Relaxed structures: Fd-3m MgCu2(111) on P4/mmm TiAlN2(110) [rock salt (100)]

5 cells of MgCu2(111) on 6 of TiAlN2(110), with [1-21] along [001]; the film is strained by +1.1% and −1.0% in the plane and +0.1% along its normal. The learned potential PET-MAD placed the film on the substrate, for up to three pairs of terminations. DFT then relaxed up to 6 Å on each side of the interface, with the rest of the substrate held and the rest of the film rigid, and the same atoms of each slab alone.

The strained slab of Fd-3m MgCu2(111) alone (60 Cu and 30 Mg atoms), relaxed in r2SCAN+rVV10:
90
Lattice="0 8.4131 0 -12.4028 -4.2066 0 0 0 25.6" pbc="T T F"
Mg -7.476 -2.155 7.208
Mg -9.956 2.051 7.208
Mg -4.995 2.051 7.208
Mg -0.034 2.051 7.208
Mg -2.515 6.258 7.208
Cu -9.956 -2.166 8.48
Cu -11.216 -0.041 8.494
Cu -8.699 -0.043 8.494
Cu -6.254 -0.041 8.494
Cu -3.738 -0.043 8.494
Cu -1.293 -0.041 8.494
Cu -7.476 2.041 8.48
Cu -2.514 2.041 8.48
Cu -11.179 4.164 8.494
Cu -8.735 4.166 8.494
Cu -6.218 4.164 8.494
Cu -3.774 4.166 8.494
Cu -1.257 4.164 8.494
Cu -4.995 6.247 8.48
Cu -0.034 6.247 8.48
Mg -7.482 -2.152 10.053
Mg -9.962 2.054 10.053
Mg -5.001 2.054 10.053
Mg -0.04 2.054 10.053
Mg -2.52 6.261 10.053
Cu -9.962 -0.744 10.48
Cu -5 -0.744 10.48
Cu -7.481 3.462 10.48
Cu -2.52 3.462 10.48
Cu -0.039 7.669 10.48
Mg -7.478 0.666 10.993
Mg -2.517 0.666 10.993
Mg -9.959 4.873 10.993
Mg -4.998 4.873 10.993
Mg -0.036 4.873 10.993
Cu -11.201 -1.434 12.488
Cu -8.722 -1.435 12.488
Cu -6.24 -1.434 12.488
Cu -9.961 0.668 12.489
Cu -5 0.668 12.489
Cu -0.039 0.668 12.489
Cu -11.202 2.772 12.488
Cu -8.72 2.772 12.488
Cu -6.241 2.772 12.488
Cu -3.759 2.772 12.488
Cu -1.28 2.772 12.488
Cu -7.481 4.875 12.489
Cu -2.519 4.875 12.489
Cu -3.761 6.979 12.488
Cu -1.279 6.979 12.488
Mg -7.479 0.67 13.978
Mg -2.518 0.67 13.978
Mg -9.959 4.876 13.978
Mg -4.998 4.877 13.978
Mg -0.037 4.877 13.978
Cu -7.48 -2.125 14.493
Cu -9.96 2.081 14.493
Cu -4.999 2.081 14.493
Cu -0.038 2.081 14.493
Cu -2.518 6.288 14.493
Mg -9.96 -0.719 14.944
Mg -4.998 -0.719 14.944
Mg -7.479 3.488 14.944
Mg -2.518 3.487 14.944
Mg -0.037 7.694 14.944
Cu -11.202 -2.818 16.471
Cu -8.72 -2.818 16.47
Cu -7.481 -0.717 16.472
Cu -2.52 -0.717 16.472
Cu -11.2 1.389 16.47
Cu -8.721 1.389 16.471
Cu -6.239 1.389 16.47
Cu -3.76 1.389 16.471
Cu -1.278 1.389 16.47
Cu -9.962 3.49 16.472
Cu -5 3.49 16.472
Cu -0.039 3.49 16.472
Cu -6.241 5.596 16.471
Cu -3.759 5.596 16.47
Cu -1.28 5.596 16.471
Mg -9.961 -0.702 17.911
Mg -5 -0.702 17.911
Mg -7.481 3.504 17.911
Mg -2.52 3.504 17.911
Mg -0.039 7.711 17.911
Cu -7.481 0.697 18.396
Cu -2.52 0.697 18.396
Cu -9.961 4.904 18.396
Cu -5 4.904 18.396
Cu -0.039 4.904 18.396
